Relaxed crystal structures

KGdO2 (R-3m), relaxed in r2SCAN:
{"group": "R-3m", "cell": {"a": 3.517, "c": 18.625}, "sites": [["K", "3a", 0, 0, 0], ["Gd", "3b", 0, 0, 0.5], ["O", "6c", 0, 0, 0.2296]]}

GdMg3N3 (P63/mmc), relaxed in r2SCAN:
{"group": "P6_3/mmc", "cell": {"a": 3.487, "c": 17.774}, "sites": [["Gd", "2a", 0, 0, 0], ["Mg", "4f", "1/3", "2/3", 0.1342], ["Mg", "2d", "1/3", "2/3", 0.75], ["N", "4f", "1/3", "2/3", 0.5812], ["N", "2c", "1/3", "2/3", 0.25]]}

Li2GdSiN3 (C2/m), relaxed in r2SCAN:
{"group": "C2/m", "cell": {"a": 6.817, "b": 9.351, "c": 5.618, "beta": 100.27}, "sites": [["Gd", "4g", 0, 0.2953, 0], ["Si", "4i", 0.3475, 0, 0.3468], ["Li", "8j", 0.3083, 0.3429, 0.4047], ["N", "8j", 0.236, 0.1582, 0.2439], ["N", "4i", 0.6053, 0, 0.3202]]}

Li4Ca3Si2N6 (C2/m), relaxed in r2SCAN:
{"group": "C2/m", "cell": {"a": 5.932, "b": 9.964, "c": 5.671, "beta": 92.06}, "sites": [["Ca", "4g", 0, 0.3226, 0], ["Ca", "2a", 0, 0, 0], ["Si", "4i", 0.3273, 0, 0.3726], ["Li", "8j", 0.3399, 0.326, 0.3821], ["N", "8j", 0.194, 0.1461, 0.265], ["N", "4i", 0.6281, 0, 0.3104]]}

Rb2LiGdH6 (Fm-3m), relaxed in r2SCAN:
{"group": "Fm-3m", "cell": {"a": 8.784}, "sites": [["Gd", "4a", 0, 0, 0], ["Li", "4b", 0.5, 0.5, 0.5], ["Rb", "8c", 0.25, 0.25, 0.25], ["H", "24e", 0.2518, 0, 0]]}

K2LiGdH6 (Fm-3m), relaxed in r2SCAN:
{"group": "Fm-3m", "cell": {"a": 8.602}, "sites": [["Gd", "4a", 0, 0, 0], ["Li", "4b", 0.5, 0.5, 0.5], ["K", "8c", 0.25, 0.25, 0.25], ["H", "24e", 0.255, 0, 0]]}

Sr3GdB3N6 (R-3m), relaxed in r2SCAN:
{"group": "R-3m", "cell": {"a": 10.663, "c": 6.532}, "sites": [["Gd", "3a", 0, 0, 0], ["Sr", "9d", 0.5, 0, 0.5], ["B", "9e", 0.5, 0, 0], ["N", "18h", 0.1125, 0.8875, 0.1951]]}

Ca4GdO4N (I4/m), relaxed in r2SCAN:
{"group": "I4/m", "cell": {"a": 7.677, "c": 4.832}, "sites": [["Gd", "2a", 0, 0, 0], ["N", "2b", 0, 0, 0.5], ["Ca", "8h", 0.2011, 0.4028, 0], ["O", "8h", 0.2957, 0.0961, 0]]}

GdHO (F-43m), relaxed in r2SCAN:
{"group": "F-43m", "cell": {"a": 5.367}, "sites": [["Gd", "4a", 0, 0, 0], ["O", "4c", 0.25, 0.25, 0.25], ["H", "4d", 0.75, 0.75, 0.75]]}

Cs3GdLu2O6 (P63/mcm), relaxed in r2SCAN:
{"group": "P6_3/mcm", "cell": {"a": 6.068, "c": 13.629}, "sites": [["Gd", "2b", 0, 0, 0], ["Lu", "4d", "1/3", "2/3", 0], ["Cs", "6g", 0.6661, 0, 0.25], ["O", "12k", 0.3425, 0, 0.0819]]}

Rb3GdLu2O6 (P63/mcm), relaxed in r2SCAN:
{"group": "P6_3/mcm", "cell": {"a": 5.967, "c": 12.988}, "sites": [["Gd", "2b", 0, 0, 0], ["Lu", "4d", "1/3", "2/3", 0], ["Rb", "6g", 0.6661, 0, 0.25], ["O", "12k", 0.3425, 0, 0.0877]]}

CsGdO2 (P63/mmc), relaxed in r2SCANh:
{"group": "P6_3/mmc", "cell": {"a": 3.585, "c": 13.666}, "sites": [["Gd", "2a", 0, 0, 0], ["Cs", "2d", "1/3", "2/3", 0.75], ["O", "4f", "1/3", "2/3", 0.0835]]}

Cs3GdSc2O6 (P63/mcm), relaxed in r2SCANh:
{"group": "P6_3/mcm", "cell": {"a": 5.906, "c": 13.483}, "sites": [["Gd", "2b", 0, 0, 0], ["Sc", "4d", "1/3", "2/3", 0], ["Cs", "6g", 0.6657, 0, 0.25], ["O", "12k", 0.3522, 0, 0.0798]]}

Rb3GdSc2O6 (P63/mcm), relaxed in r2SCAN:
{"group": "P6_3/mcm", "cell": {"a": 5.795, "c": 12.876}, "sites": [["Gd", "2b", 0, 0, 0], ["Sc", "4d", "1/3", "2/3", 0], ["Rb", "6g", 0.6657, 0, 0.25], ["O", "12k", 0.3523, 0, 0.0857]]}

Rb3GdMgHfO6 (P-6c2), relaxed in r2SCANh:
{"group": "P-6c2", "cell": {"a": 5.782, "c": 12.851}, "sites": [["Gd", "2a", 0, 0, 0], ["Mg", "2c", "1/3", "2/3", 0], ["Hf", "2e", "2/3", "1/3", 0], ["Rb", "6k", 0.662, -0.007, 0.25], ["O", "12l", 0.3594, 0.0147, 0.0862]]}

Rb3GdSc2O6 (C2/m), relaxed in r2SCAN:
{"group": "C2/m", "cell": {"a": 5.797, "b": 10.039, "c": 6.731, "beta": 106.67}, "sites": [["Gd", "2a", 0, 0, 0], ["Sc", "4g", 0, 0.3335, 0], ["Rb", "2d", 0, 0.5, 0.5], ["Rb", "4h", 0, 0.1673, 0.5], ["O", "4i", 0.7047, 0, 0.1707], ["O", "8j", 0.2331, 0.1761, 0.1712]]}

Rb3GdSc2O6 (P6322), relaxed in r2SCAN:
{"group": "P6_322", "cell": {"a": 5.795, "c": 12.88}, "sites": [["Gd", "2c", "1/3", "2/3", 0.25], ["Sc", "2b", 0, 0, 0.25], ["Sc", "2d", "1/3", "2/3", 0.75], ["Rb", "6g", 0.6671, 0, 0], ["O", "12i", 0.6855, 0.6668, 0.1644]]}

Rb3GdSc2O6 (I-42d), relaxed in r2SCAN:
{"group": "I-42d", "cell": {"a": 6.063, "c": 26.267}, "sites": [["Gd", "4a", 0, 0, 0], ["Sc", "8c", 0, 0, 0.3365], ["Rb", "4b", 0, 0, 0.5], ["Rb", "8c", 0, 0, 0.1639], ["O", "8d", 0.6349, 0.25, 0.125], ["O", "16e", 0.2622, 0.137, 0.0458]]}
